Relaxed point defects in Li3Al3SiTe4Se4 (P2)

Each is one defect in a periodic cell, named by the atoms that it adds and removes. Nearby atoms may have rearranged, and its site needn't be the most stable one. Unless it was free, the lattice is the bulk crystal's, which may come from another functional.

One interstitial Se atom (Al12Li12Se17Si4Te16, charge -1, atomic moments summing to 0.6 μB), loosely relaxed in r2SCAN+rVV10:
61
Lattice="0.082 10.6853 6.2635 -0.082 10.6853 -6.2635 -11.9422 0 6.2712" pbc="T T T"
Se -1.474 9.552 -4.549
Al -3.058 10.783 -3.23
Al -0.048 8.227 -3.144
Se -4.585 9.483 -2.027
Te -1.515 6.738 -1.613
Te -1.62 12.193 -1.513
Se -4.456 14.694 -1.414
Si -2.953 2.846 -0.032
Al -5.989 5.341 0.005
Li -8.925 8.356 -0.027
Li -2.916 8.481 -0.008
Si -3.027 13.621 0.005
Li -0.012 10.739 0.116
Li -6.505 11.384 0.75
Se -4.493 10.014 1.232
Se -7.537 14.705 1.172
Se -1.465 3.99 1.285
Se -1.431 14.696 1.267
Te -4.502 17.309 1.52
Te -4.454 1.7 1.614
Te -4.462 6.674 1.581
Te -10.484 6.775 1.583
Te -10.545 12.417 1.595
Se -7.771 9.529 1.903
Se -1.258 9.513 1.902
Te -4.429 12.943 1.984
Al -5.766 8.545 2.95
Al -5.97 18.855 2.973
Li -2.857 5.075 3.116
Al -3.048 10.728 3.082
Li -8.916 15.665 3.112
Li -2.935 15.676 3.091
Li -8.898 5.173 3.153
Al -9.155 10.884 3.222
Te -7.292 6.882 4.532
Te -7.401 1.633 4.631
Se -10.617 9.574 4.574
Te -7.491 12.317 4.648
Te -1.435 12.266 4.614
Te -7.387 17.393 4.625
Te -1.318 6.751 4.666
Se -4.409 9.548 4.69
Se -10.447 4.016 4.85
Se -10.404 14.654 4.94
Se -4.381 14.705 4.969
Al -5.93 5.365 6.1
Li -8.934 8.339 6.149
Li -11.879 0.04 6.225
Si -8.967 2.877 6.165
Al -11.921 5.34 6.232
Li -2.866 8.321 6.311
Li -5.923 10.758 6.308
Si -8.916 13.568 6.292
Al -11.87 16.029 6.257
Se -7.42 14.697 7.594
Te -10.358 6.686 7.823
Se -7.433 9.489 7.938
Te -10.373 12.34 7.925
Al -11.72 8.206 9.441
Al -8.819 10.806 9.374
Se -10.252 9.526 10.802

One interstitial Te atom (Al12Li12Se16Si4Te17, charge -2), loosely relaxed in r2SCAN+rVV10:
61
Lattice="0.082 10.6853 6.2635 -0.082 10.6853 -6.2635 -11.9422 0 6.2712" pbc="T T T"
Se -1.518 9.554 -4.562
Al -3.099 10.829 -3.284
Al -0.113 8.241 -3.131
Se -4.846 9.674 -2.304
Te -1.576 6.757 -1.581
Te -1.42 17.423 -1.572
Te -1.715 12.196 -1.479
Se -4.478 14.668 -1.38
Si -2.956 2.887 -0.067
Al -5.99 5.341 0.087
Li -8.851 8.348 0.05
Li -0.113 10.676 0.102
Si -3.109 13.612 0.108
Li -2.565 7.822 0.785
Li -6.365 11.503 0.801
Te -4.335 9.762 0.87
Se -7.561 14.704 1.126
Se -1.415 3.973 1.242
Se -1.438 14.699 1.298
Te -4.545 17.353 1.448
Te -4.46 1.763 1.564
Te -10.523 6.792 1.611
Te -10.558 12.416 1.577
Se -7.695 9.621 1.89
Te -4.568 6.27 1.98
Se -1.135 9.531 2.049
Te -4.478 13.109 2.119
Al -6.089 18.863 2.828
Al -5.703 8.508 2.878
Al -3.151 10.809 2.991
Li -3.068 15.637 3.004
Li -8.891 5.22 3.166
Al -9.157 10.884 3.204
Li -8.86 15.601 3.163
Li -2.672 4.789 3.262
Se -10.663 9.602 4.543
Te -7.412 1.605 4.626
Te -7.373 6.964 4.57
Se -4.467 9.614 4.642
Te -1.477 12.253 4.593
Te -7.531 12.34 4.66
Te -7.345 17.404 4.656
Se -10.453 4.016 4.803
Se -10.451 14.658 4.942
Se -4.391 14.792 5.003
Al -5.976 5.386 6.049
Si -8.986 2.864 6.128
Li -9.099 8.308 6.141
Al -11.91 5.343 6.19
Li -2.921 8.391 6.241
Li -5.969 10.75 6.324
Si -8.989 13.548 6.305
Al -11.898 16.02 6.285
Se -7.5 14.69 7.593
Se -7.613 9.466 7.845
Te -10.359 6.615 7.865
Te -10.455 12.306 7.92
Al -8.868 10.799 9.378
Al -11.646 8.166 9.536
Se -10.192 9.492 10.893
Li -11.824 10.725 12.474

One interstitial Te atom (Al12Li12Se16Si4Te17, charge -1, atomic moments summing to 0.6 μB), loosely relaxed in r2SCAN+rVV10:
61
Lattice="0.082 10.6853 6.2635 -0.082 10.6853 -6.2635 -11.9422 0 6.2712" pbc="T T T"
Se -1.459 9.515 -4.547
Al -3.051 10.736 -3.225
Al -0.049 8.191 -3.132
Se -4.504 9.271 -2.129
Te -1.5 6.669 -1.618
Te -1.654 12.179 -1.488
Se -4.483 14.615 -1.439
Si -2.968 2.817 0.014
Li -8.901 8.395 -0.036
Li -2.827 8.37 0.037
Li -11.95 10.675 -0.019
Si -3.019 13.653 0.034
Al -6.004 5.349 0.056
Li -0.058 10.733 0.153
Te -4.579 10.259 0.937
Se -7.565 14.632 1.137
Li -6.758 11.874 1.176
Se -1.487 3.967 1.327
Se -1.4 14.738 1.27
Te -4.549 17.251 1.455
Te -4.478 1.635 1.627
Te -4.48 6.709 1.612
Te -10.456 6.793 1.574
Te -10.588 12.395 1.627
Se -1.299 9.476 1.912
Se -7.814 9.591 1.927
Te -4.342 13.129 2.134
Al -5.831 8.552 2.935
Al -6.016 18.773 2.916
Li -2.901 5.068 3.138
Al -3.059 10.764 3.082
Li -8.904 15.609 3.12
Li -2.962 15.673 3.078
Li -8.94 5.138 3.153
Al -9.226 10.858 3.291
Te -7.335 6.85 4.517
Se -10.665 9.534 4.635
Se -4.437 9.543 4.638
Te -7.405 17.36 4.636
Te -7.409 1.525 4.69
Te -1.343 6.732 4.679
Te -1.446 12.226 4.667
Te -7.52 12.293 4.675
Se -10.482 3.963 4.847
Se -10.4 14.641 4.947
Se -4.377 14.727 5.04
Al -5.956 5.3 6.041
Si -9.017 2.799 6.145
Li -8.962 8.281 6.162
Al -11.931 5.286 6.253
Li -2.899 8.321 6.304
Li -5.934 10.712 6.293
Si -8.93 13.561 6.32
Al -11.847 16.046 6.252
Se -7.426 14.675 7.626
Te -10.369 6.632 7.844
Se -7.46 9.459 7.925
Te -10.39 12.324 7.943
Al -11.749 8.166 9.441
Al -8.838 10.772 9.378
Se -10.278 9.49 10.789

One interstitial Al atom (Al13Li12Se16Si4Te16, charge +3), loosely relaxed in r2SCAN+rVV10:
61
Lattice="0.082 10.6853 6.2635 -0.082 10.6853 -6.2635 -11.9422 0 6.2712" pbc="T T T"
Se -1.623 9.554 -4.539
Al -0.116 8.248 -3.183
Al -3.147 10.781 -3.177
Se -4.627 9.533 -1.794
Te -1.591 6.771 -1.617
Te -1.571 12.144 -1.573
Se -4.447 14.724 -1.495
Li -3.024 8.485 -0.053
Li -6.063 10.818 -0.071
Si -2.966 13.565 -0.054
Si -3.188 2.832 0.047
Al -0.037 5.474 -0.021
Li -9.071 8.548 -0.036
Al -0.014 16.03 -0.032
Se -7.527 14.687 1.213
Se -1.508 14.696 1.257
Se -1.684 4.128 1.441
Te -10.472 12.193 1.436
Te -4.586 6.791 1.581
Te -4.545 12.476 1.551
Te -4.558 17.401 1.561
Te -4.625 1.66 1.692
Se -7.451 9.593 1.735
Se -1.573 9.621 1.774
Al -0.001 8.349 3.035
Li -9.149 5.101 3.075
Al -3.056 5.345 3.125
Al -8.988 10.818 3.102
Al -3.038 10.978 3.118
Li -11.937 13.729 3.121
Li -3.017 15.684 3.11
Li -8.84 15.845 3.093
Al -6.03 18.913 3.103
Al -6.032 8.348 3.184
Se -10.519 9.534 4.417
Te -7.511 1.712 4.543
Se -4.512 9.656 4.482
Te -7.505 6.775 4.6
Te -1.487 6.818 4.635
Te -7.504 12.384 4.564
Te -1.52 12.467 4.679
Te -7.469 17.517 4.747
Se -10.409 14.806 4.876
Se -10.577 4.021 4.95
Se -4.496 14.711 4.989
Si -8.972 2.926 6.162
Al -5.994 5.425 6.18
Li -8.971 8.436 6.224
Li -0.059 10.694 6.164
Si -8.999 13.518 6.214
Li -3.086 8.475 6.285
Li -11.91 10.581 6.283
Li -6.051 10.763 6.253
Al -6.073 15.971 6.267
Se -7.564 14.658 7.583
Te -10.51 17.53 7.743
Te -10.513 12.332 7.815
Te -10.475 6.789 7.862
Se -7.454 9.531 8.018
Al -8.952 10.868 9.327
Se -10.484 9.605 10.699

One interstitial Al atom (Al13Li12Se16Si4Te16, charge +2, atomic moments summing to 0.5 μB), relaxed in r2SCAN+rVV10:
61
Lattice="0.082 10.6853 6.2635 -0.082 10.6853 -6.2635 -11.9422 0 6.2712" pbc="T T T"
Se -1.594 9.549 -4.482
Al -3.18 10.796 -3.202
Al -0.134 8.208 -3.113
Se -4.626 9.527 -1.791
Te -1.559 6.681 -1.554
Te -1.602 12.132 -1.577
Se -4.417 14.781 -1.536
Li -3.055 8.397 -0.096
Li -6.096 10.805 -0.115
Si -2.983 13.589 -0.087
Li -9.103 8.491 -0.033
Al -0.038 16.061 -0.002
Al -0.037 5.483 0.187
Se -7.497 14.697 1.231
Se -1.54 14.703 1.26
Te -10.476 12.183 1.452
Te -4.539 12.428 1.482
Te -4.558 17.458 1.522
Te -4.638 1.579 1.594
Te -4.591 6.716 1.552
Te -10.59 6.81 1.552
Se -1.476 4.219 1.716
Se -1.56 9.499 1.693
Se -7.493 9.579 1.696
Al -3.009 10.902 3.004
Li -9.164 5.019 3.123
Al -6.06 8.294 3.106
Al -9.023 10.779 3.103
Li -3.057 15.711 3.121
Li -8.836 15.869 3.098
Al -6.034 18.929 3.1
Al -2.912 5.435 3.171
Li -11.893 13.717 3.208
Se -4.54 9.627 4.363
Te -7.511 1.784 4.534
Se -10.54 9.526 4.456
Te -1.542 12.371 4.539
Te -7.522 6.758 4.583
Te -7.565 12.343 4.58
Te -1.459 6.981 4.754
Se -4.652 14.586 4.767
Te -7.44 17.519 4.762
Se -10.412 14.852 4.905
Se -10.618 4.045 5.058
Si -8.977 2.945 6.197
Al -5.979 5.428 6.162
Li -8.932 8.488 6.213
Li -6.04 10.714 6.193
Li -0.096 10.723 6.161
Si -9.022 13.527 6.233
Si -3.138 13.53 6.159
Al -6.03 15.88 6.188
Li -3.123 8.645 6.304
Li -11.928 10.62 6.301
Se -7.551 14.647 7.569
Te -10.368 6.892 7.882
Te -10.531 12.381 7.866
Se -7.445 9.576 8.03
Al -11.893 8.377 9.326
Al -8.94 10.912 9.341
Se -10.455 9.662 10.728

One interstitial Si atom (Al12Li12Se16Si5Te16, charge +4), loosely relaxed in r2SCAN+rVV10:
61
Lattice="0.082 10.6853 6.2635 -0.082 10.6853 -6.2635 -11.9422 0 6.2712" pbc="T T T"
Se -1.55 9.448 -4.471
Al -3.101 10.685 -3.199
Se -4.536 9.521 -1.734
Te -1.503 6.71 -1.496
Te -1.531 12.159 -1.549
Se -4.513 14.678 -1.352
Al -0.155 16.177 -0.07
Al -6.009 5.344 0.003
Li -9.023 8.415 -0.039
Li -2.998 8.416 0.045
Li -6.01 10.717 0.002
Si -3.042 13.7 0.045
Si -3.013 2.734 0.091
Se -1.44 14.689 1.285
Se -7.508 14.678 1.356
Se -1.335 4.08 1.606
Te -4.53 6.771 1.569
Te -10.489 12.16 1.555
Te -4.44 12.351 1.577
Te -4.505 17.412 1.61
Se -7.485 9.522 1.74
Te -4.5 1.692 1.763
Se -1.484 9.618 1.796
Li -8.861 15.938 3.047
Li -9.012 5.045 3.13
Al -11.981 8.115 3.138
Al -5.977 8.242 3.136
Si -11.982 13.534 3.138
Li -2.928 15.731 3.137
Al -5.963 18.926 3.132
Li -3.076 5.254 3.221
Al -8.919 10.686 3.206
Al -2.967 10.885 3.181
Se -10.47 9.448 4.477
Se -4.532 9.634 4.479
Te -7.437 12.382 4.506
Te -7.501 1.665 4.693
Te -7.435 6.725 4.656
Te -1.516 6.927 4.656
Te -1.388 12.354 4.719
Se -10.607 14.765 4.661
Te -7.408 17.455 4.701
Se -10.499 4.003 4.982
Se -4.28 14.691 5.076
Si -8.897 3.014 6.224
Li -0.063 10.506 6.184
Si -8.924 13.419 6.181
Al -5.928 5.373 6.265
Al -11.784 5.491 6.337
Li -8.786 8.467 6.258
Li -3.072 8.471 6.275
Li -11.792 10.506 6.348
Li -5.929 10.821 6.266
Se -7.575 14.691 7.457
Te -10.468 12.354 7.814
Te -10.437 17.396 7.764
Te -10.343 6.926 7.877
Se -7.325 9.632 8.052
Al -11.9 8.337 9.402
Al -8.889 10.884 9.351
Se -10.372 9.617 10.736

One interstitial Si atom (Al12Li12Se16Si5Te16, charge +3, atomic moments summing to 0.6 μB), loosely relaxed in r2SCAN+rVV10:
61
Lattice="0.082 10.6853 6.2635 -0.082 10.6853 -6.2635 -11.9422 0 6.2712" pbc="T T T"
Se -1.524 9.474 -4.525
Al -3.064 10.757 -3.266
Se -4.508 9.585 -1.794
Te -1.539 6.737 -1.576
Te -1.494 12.24 -1.621
Se -4.514 14.679 -1.36
Si -3.066 2.783 -0.031
Al -6.011 5.354 0.003
Li -9.024 8.445 0.013
Li -2.996 8.444 -0.007
Li -6.01 10.683 0.003
Si -3.01 13.673 -0.001
Al -0.035 16.121 0.001
Se -1.441 14.668 1.291
Se -1.558 4.076 1.355
Se -7.507 14.678 1.368
Te -4.538 6.826 1.537
Te -4.424 12.316 1.53
Te -10.481 6.738 1.581
Te -10.526 12.24 1.624
Te -4.503 17.421 1.591
Te -4.517 1.665 1.653
Se -7.513 9.585 1.8
Se -1.452 9.552 1.771
Li -3.105 5.223 3.138
Al -11.981 8.17 3.138
Al -5.995 8.254 3.135
Al -2.948 10.842 3.125
Si -11.981 13.834 3.138
Li -2.953 15.719 3.105
Li -8.834 15.908 3.132
Al -5.944 18.939 3.133
Li -8.986 5.035 3.165
Al -8.958 10.758 3.272
Se -10.498 9.474 4.53
Se -4.48 9.581 4.457
Te -1.446 6.766 4.648
Te -7.42 12.349 4.613
Te -1.424 12.362 4.632
Te -7.517 1.629 4.741
Te -7.435 6.737 4.677
Te -7.401 17.512 4.731
Se -10.381 14.761 4.914
Se -10.499 3.982 4.977
Se -4.404 14.688 4.955
Li -2.996 8.396 6.228
Li -0.039 10.623 6.179
Si -8.929 2.99 6.27
Al -11.903 5.435 6.269
Al -5.93 5.355 6.266
Li -8.861 8.396 6.304
Li -5.929 10.703 6.266
Si -8.872 13.468 6.298
Li -11.818 10.623 6.354
Se -7.454 14.688 7.578
Te -10.41 6.766 7.885
Te -10.431 12.363 7.899
Se -7.377 9.581 8.075
Al -11.899 8.258 9.402
Al -8.909 10.842 9.407
Se -10.405 9.552 10.761

Se in place of one Li atom (Al12Li11Se17Si4Te16, charge +1), relaxed in r2SCAN+rVV10:
60
Lattice="0.082 10.6853 6.2635 -0.082 10.6853 -6.2635 -11.9422 0 6.2712" pbc="T T T"
Se -1.533 9.516 -4.488
Al -3.013 10.844 -3.151
Se -4.528 9.542 -1.815
Te -1.506 12.311 -1.597
Te -1.444 6.75 -1.541
Se -4.473 14.648 -1.351
Si -2.997 2.831 -0.02
Al -5.942 5.248 0.037
Li -2.998 8.426 -0.027
Li -5.992 10.712 -0.024
Si -3.01 13.541 0.005
Al -6.026 15.934 -0.038
Al -0.07 16.036 0.045
Li -9.13 8.649 0.106
Se -1.493 3.933 1.316
Se -7.558 14.715 1.304
Se -1.531 14.663 1.355
Te -10.507 6.761 1.541
Te -4.479 1.638 1.613
Te -4.477 6.746 1.554
Te -10.47 12.281 1.576
Te -4.518 12.34 1.611
Te -4.533 17.378 1.558
Se -7.426 9.574 1.804
Se -1.49 9.564 1.758
Al -5.915 18.956 3.036
Li -2.959 5.037 3.102
Li -9.009 5.086 3.13
Al -11.958 8.221 3.126
Al -5.948 8.217 3.127
Al -0.002 8.272 3.123
Al -8.96 10.843 3.128
Al -2.995 10.851 3.118
Li -2.949 15.789 3.153
Se -9.432 16.476 3.768
Se -10.456 9.534 4.475
Se -4.451 9.52 4.48
Te -7.426 1.626 4.614
Te -7.401 6.71 4.639
Te -1.421 6.725 4.64
Te -7.409 12.347 4.599
Te -1.44 12.32 4.615
Se -10.418 3.907 4.899
Se -4.416 14.641 4.912
Te -7.278 17.724 4.945
Se -10.571 14.53 4.998
Al -11.933 5.188 6.212
Li -8.808 8.455 6.152
Li -5.904 10.708 6.24
Li 0.054 10.707 6.247
Si -8.883 2.852 6.256
Li -2.925 8.372 6.261
Li -11.938 10.669 6.251
Si -8.872 13.474 6.261
Se -7.465 14.684 7.571
Te -10.483 6.85 7.721
Te -10.415 12.31 7.85
Se -7.396 9.534 8.01
Al -8.878 10.844 9.379
Se -10.418 9.573 10.701

Se in place of one Li atom (Al12Li11Se17Si4Te16, charge +3), relaxed in r2SCAN+rVV10:
60
Lattice="0.082 10.6853 6.2635 -0.082 10.6853 -6.2635 -11.9422 0 6.2712" pbc="T T T"
Se -1.588 9.563 -4.546
Al -0.169 8.149 -3.257
Al -3.053 10.831 -3.12
Se -4.51 9.552 -1.697
Te -1.532 12.378 -1.678
Te -1.589 6.769 -1.589
Se -4.522 14.699 -1.317
Al -0.085 5.282 -0.145
Li -0.121 10.71 -0.054
Li -0.037 0.123 0.004
Si -3.03 2.896 0.045
Li -9.031 8.444 0.006
Li -5.977 10.833 -0.011
Si -2.984 13.58 -0.012
Al -5.928 15.968 0.135
Li -3.151 8.274 0.162
Se -1.487 4.035 1.33
Se -7.577 14.73 1.325
Se -1.475 14.718 1.269
Te -10.54 12.403 1.633
Te -4.496 12.453 1.643
Te -4.434 17.438 1.608
Te -4.493 1.709 1.711
Se -7.496 9.649 1.733
Se -1.555 9.614 1.758
Te -4.767 6.61 1.908
Li -9.073 5.051 3.042
Al -5.96 8.543 3.138
Al 0.009 8.5 3.137
Al -8.98 10.921 3.108
Al -2.971 10.986 3.145
Li -2.968 15.621 3.141
Li -2.951 4.974 3.154
Li -8.854 15.698 3.258
Al -5.85 18.836 3.265
Te -1.229 6.65 4.444
Se -10.613 9.554 4.363
Se -4.407 9.64 4.535
Te -7.427 1.715 4.62
Te -1.442 12.451 4.644
Te -7.375 6.817 4.666
Te -7.431 12.28 4.672
Te -7.435 17.451 4.752
Se -10.405 4.033 4.91
Se -10.412 14.602 4.906
Se -4.451 14.738 5.037
Li -2.821 8.305 6.148
Al -11.871 15.974 6.214
Si -8.947 2.876 6.251
Se -8.961 8.351 6.273
Li -5.848 10.778 6.317
Si -8.957 13.483 6.26
Al -6.032 15.968 6.347
Se -7.503 14.584 7.628
Te -10.461 12.229 7.83
Te -10.445 17.449 7.798
Te -10.492 6.798 7.86
Se -7.253 9.55 8.163
Al -8.897 10.902 9.41
Se -10.384 9.632 10.782

Se in place of one Li atom (Al12Li11Se17Si4Te16, charge -1), relaxed in r2SCAN+rVV10:
60
Lattice="0.082 10.6853 6.2635 -0.082 10.6853 -6.2635 -11.9422 0 6.2712" pbc="T T T"
Li -0.087 10.671 -6.183
Se -1.708 9.495 -4.534
Al -0.144 8.347 -3.067
Al -3.079 10.867 -3.142
Se -4.505 9.559 -1.73
Te -1.591 12.431 -1.617
Te -1.459 6.695 -1.548
Se -4.539 14.753 -1.255
Si -2.986 2.859 0.039
Al -5.976 5.33 0.015
Li -2.933 8.398 -0.023
Li -5.903 10.807 -0.023
Si -3.038 13.625 0.047
Li -8.971 8.473 0.055
Al -6.05 16.036 0.108
Li -0.246 10.991 0.347
Se -1.456 3.933 1.366
Se -7.543 14.673 1.392
Se -1.495 14.708 1.355
Te -4.367 6.69 1.54
Te -4.53 1.675 1.632
Te -10.557 6.868 1.648
Te -4.536 17.449 1.65
Se -7.25 9.554 1.696
Te -10.325 12.114 1.678
Te -4.479 12.382 1.686
Se -1.525 9.508 1.865
Al -5.839 8.191 3.043
Li -9.093 5.013 3.115
Li -9.032 15.837 3.145
Li -2.917 5.009 3.171
Al -2.987 10.843 3.203
Li -2.952 15.774 3.163
Al -5.976 18.967 3.205
Al -8.813 10.527 3.29
Se -11.236 10.215 4.445
Te -7.285 6.591 4.51
Se -4.509 9.544 4.52
Te -7.403 1.655 4.637
Te -1.398 6.748 4.687
Se -9.261 8.62 4.716
Te -7.45 12.346 4.655
Te -1.427 12.297 4.701
Te -7.413 17.445 4.742
Se -10.413 3.947 5.047
Se -10.441 14.709 4.991
Se -4.389 14.66 4.963
Li -2.997 8.343 6.227
Si -8.894 2.789 6.317
Li -6.04 10.688 6.315
Si -8.92 13.562 6.267
Al -11.924 16.075 6.321
Al -11.886 5.334 6.362
Se -7.442 14.718 7.586
Te -10.381 6.85 7.8
Te -10.355 12.417 7.987
Se -7.405 9.472 8.092
Al -11.851 8.213 9.405
Al -8.845 10.811 9.418
Se -10.399 9.567 10.77

Se in place of one Li atom (Al12Li11Se17Si4Te16, charge -3), relaxed in r2SCAN+rVV10:
60
Lattice="0.082 10.6853 6.2635 -0.082 10.6853 -6.2635 -11.9422 0 6.2712" pbc="T T T"
Li -0.153 10.803 -6.113
Se -1.799 9.529 -4.579
Al -0.22 8.307 -3.228
Al -3.105 10.906 -3.085
Se -4.591 9.608 -1.716
Te -1.593 6.807 -1.58
Te -1.505 12.04 -1.353
Se -4.373 14.597 -1.139
Li -9.046 8.431 -0.006
Li -2.856 8.706 -0.021
Li -6.043 10.91 -0.025
Al -6.044 15.932 0.006
Al -0.066 15.973 0.036
Si -3.051 2.946 0.111
Al -6.032 5.415 0.129
Al -0.119 5.43 0.082
Si -2.917 13.448 0.142
Se -7.623 14.757 1.344
Te -4.527 7.083 1.43
Se -1.593 4.091 1.468
Se -1.449 14.639 1.471
Te -10.626 6.817 1.564
Se -7.46 9.581 1.584
Te -4.667 17.464 1.606
Te -4.568 1.681 1.651
Te -10.4 12.268 1.686
Te -4.464 12.339 1.775
Se -1.373 9.684 1.884
Li -9.225 5.065 3.123
Li -3.303 5.251 3.103
Li -3.055 15.784 3.135
Al -0.017 8.283 3.229
Al -2.943 10.81 3.25
Li -9.088 15.77 3.156
Al -6.228 8.324 3.288
Al -6.037 18.956 3.281
Al -8.782 10.531 3.372
Te -6.828 5.839 3.969
Se -10.992 9.934 4.214
Te -7.452 12.648 4.397
Se -4.444 9.534 4.521
Te -7.581 1.835 4.629
Te -1.478 6.712 4.71
Te -7.492 17.379 4.725
Te -1.495 12.396 4.765
Se -10.569 14.658 4.926
Se -10.575 4.105 5.011
Se -7.819 9.01 5.006
Se -4.451 14.749 5.047
Li -6.225 10.684 6.071
Si -8.956 13.527 6.141
Li -3.074 8.335 6.235
Si -9.07 2.942 6.319
Li -9.823 9.268 6.42
Te -10.4 12.017 7.596
Se -7.601 14.693 7.564
Te -10.492 6.897 7.844
Se -7.416 9.625 8.318
Al -8.981 10.91 9.51
Se -10.483 9.608 10.879

Se in place of one Li atom (Al12Li11Se17Si4Te16, charge +2, atomic moments summing to 0.6 μB), relaxed in r2SCAN+rVV10:
60
Lattice="0.082 10.6853 6.2635 -0.082 10.6853 -6.2635 -11.9422 0 6.2712" pbc="T T T"
Se -1.625 9.576 -4.544
Al -0.167 8.227 -3.231
Al -3.063 10.869 -3.116
Se -4.484 9.569 -1.692
Te -1.512 12.406 -1.677
Te -1.527 6.787 -1.559
Se -4.504 14.704 -1.291
Al -0.075 5.258 -0.077
Li -0.024 0.071 0.004
Si -3.048 2.871 0.027
Al -6.043 5.343 0.049
Li -9.031 8.477 0
Li -5.988 10.773 0.014
Li -0.079 10.825 0.039
Si -2.973 13.577 0.005
Li -3.062 8.351 0.104
Al -5.939 15.968 0.147
Se -1.523 3.991 1.332
Se -7.541 14.682 1.35
Se -1.479 14.716 1.309
Te -10.535 6.815 1.563
Te -10.531 12.388 1.62
Te -4.471 12.386 1.633
Te -4.479 17.47 1.625
Te -4.525 1.699 1.686
Te -4.605 6.705 1.755
Se -7.507 9.603 1.795
Se -1.489 9.588 1.769
Li -9.132 4.991 3.008
Al -5.965 8.408 3.145
Al -8.957 10.96 3.117
Li -2.958 5.004 3.153
Al -2.967 10.904 3.151
Li -2.954 15.715 3.155
Al -5.902 18.96 3.227
Li -8.769 15.668 3.302
Se -10.677 9.717 4.364
Te -1.313 6.708 4.542
Se -4.461 9.605 4.532
Te -7.368 6.605 4.581
Te -7.426 1.689 4.653
Te -7.428 12.361 4.662
Te -1.456 12.379 4.662
Te -7.41 17.504 4.752
Se -10.424 4.006 4.933
Se -10.416 14.677 4.939
Se -4.436 14.727 4.992
Se -9.24 7.999 5.931
Li -2.893 8.34 6.188
Si -8.934 2.876 6.257
Li -5.934 10.752 6.311
Si -8.938 13.554 6.275
Al -11.908 16.025 6.253
Se -7.455 14.667 7.608
Te -10.471 6.655 7.904
Te -10.412 12.344 7.899
Se -7.29 9.576 8.127
Al -11.892 8.405 9.412
Al -8.847 10.884 9.385
Se -10.371 9.623 10.752

Se in place of one Li atom (Al12Li11Se17Si4Te16, charge -2, atomic moments summing to 0.6 μB), loosely relaxed in r2SCAN+rVV10:
60
Lattice="0.082 10.6853 6.2635 -0.082 10.6853 -6.2635 -11.9422 0 6.2712" pbc="T T T"
Li -0.167 10.792 -6.132
Se -1.777 9.494 -4.578
Al -0.228 8.267 -3.206
Al -3.072 10.876 -3.086
Se -4.558 9.583 -1.696
Te -1.617 6.759 -1.582
Te -1.508 12.158 -1.432
Se -4.489 14.678 -1.242
Li -6.034 10.908 -0.056
Li -9.064 8.408 -0.007
Si -2.996 13.514 0.037
Al -6.083 15.962 0.036
Al -0.024 16.004 0.009
Si -3.044 2.903 0.086
Al -6.037 5.385 0.118
Al -0.116 5.423 0.077
Li -2.912 8.568 0.051
Se -1.575 4.047 1.435
Se -7.608 14.724 1.397
Se -1.518 14.698 1.356
Te -10.595 6.786 1.608
Te -4.54 6.929 1.568
Se -7.463 9.584 1.572
Te -4.664 17.498 1.575
Te -4.548 1.646 1.654
Te -10.442 12.26 1.728
Te -4.503 12.392 1.715
Se -1.364 9.694 1.814
Li -9.32 4.827 3.045
Li -3.121 5.187 3.134
Li -3.082 15.762 3.107
Li -9.089 15.852 3.136
Al 0.005 8.308 3.174
Al -6.151 8.371 3.214
Al -2.919 10.873 3.154
Al -8.869 10.565 3.283
Al -6.018 18.963 3.287
Se -11.01 9.913 4.248
Te -7.308 6.182 4.279
Se -4.407 9.575 4.445
Te -7.403 12.487 4.518
Te -7.559 1.853 4.638
Te -1.43 6.741 4.677
Te -1.466 12.407 4.716
Te -7.473 17.393 4.74
Se -10.478 14.672 4.945
Se -7.774 9.07 5.004
Se -4.458 14.727 5.046
Se -10.576 4.034 5.073
Li -3.047 8.345 6.191
Li -6.061 10.632 6.215
Si -8.924 13.507 6.193
Si -9.047 2.902 6.366
Li -9.817 9.336 6.47
Te -10.415 12.069 7.647
Se -7.537 14.671 7.598
Te -10.465 6.918 7.79
Se -7.411 9.643 8.33
Al -8.978 10.933 9.531
Se -10.482 9.612 10.866

Se in place of one Al atom (Al11Li12Se17Si4Te16, charge +3), loosely relaxed in r2SCAN+rVV10:
60
Lattice="0.082 10.6853 6.2635 -0.082 10.6853 -6.2635 -11.9422 0 6.2712" pbc="T T T"
Se -1.532 9.56 -4.535
Al -2.975 10.843 -3.093
Se -4.571 9.653 -1.772
Te -1.481 7.023 -1.5
Te -1.531 12.357 -1.548
Se -4.614 14.579 -1.231
Si -2.832 2.776 -0.124
Li -9.144 8.396 -0.049
Li -0.055 10.681 0.036
Li -6.01 10.8 0.043
Al -0.111 16.019 -0.034
Li -3.171 8.506 0.072
Si -3.077 13.528 0.086
Al -6.089 15.934 0.104
Se -1.084 3.923 1.163
Se -1.547 14.682 1.344
Se -7.729 14.658 1.378
Te -4.285 1.788 1.646
Te -11.135 12.923 1.555
Te -4.602 17.442 1.614
Te -4.424 6.607 1.653
Te -4.559 12.349 1.734
Se -7.412 9.305 1.816
Se -1.545 9.523 1.771
Li -8.727 4.989 2.917
Al -11.972 8.218 2.997
Se -8.913 10.775 3.036
Al -0.056 8.22 3.121
Al -3.004 10.814 3.141
Li -2.835 15.973 3.081
Li -2.933 4.695 3.217
Li -8.958 15.953 3.204
Al -5.972 18.979 3.188
Al -5.819 8.075 3.3
Se -10.372 9.444 4.436
Te -1.333 12.277 4.508
Te -1.518 6.666 4.595
Se -4.478 9.574 4.574
Se -10.439 4.24 4.677
Te -7.43 6.659 4.702
Te -7.5 12.301 4.768
Te -7.351 17.499 4.824
Te -7.736 1.589 4.871
Se -10.495 14.744 4.881
Se -4.147 14.777 4.925
Al -11.736 5.609 6.103
Si -9.203 3.111 6.199
Li 0.048 10.729 6.217
Si -9.174 13.536 6.227
Al -5.81 15.968 6.228
Li -2.93 8.322 6.265
Li -8.711 8.45 6.326
Li -5.814 10.725 6.453
Se -7.268 14.296 7.297
Te -10.369 6.914 7.84
Te -10.448 17.357 7.794
Te -10.543 12.366 7.928
Se -7.378 9.652 8.136
Al -9.004 10.844 9.424
Se -10.486 9.508 10.751
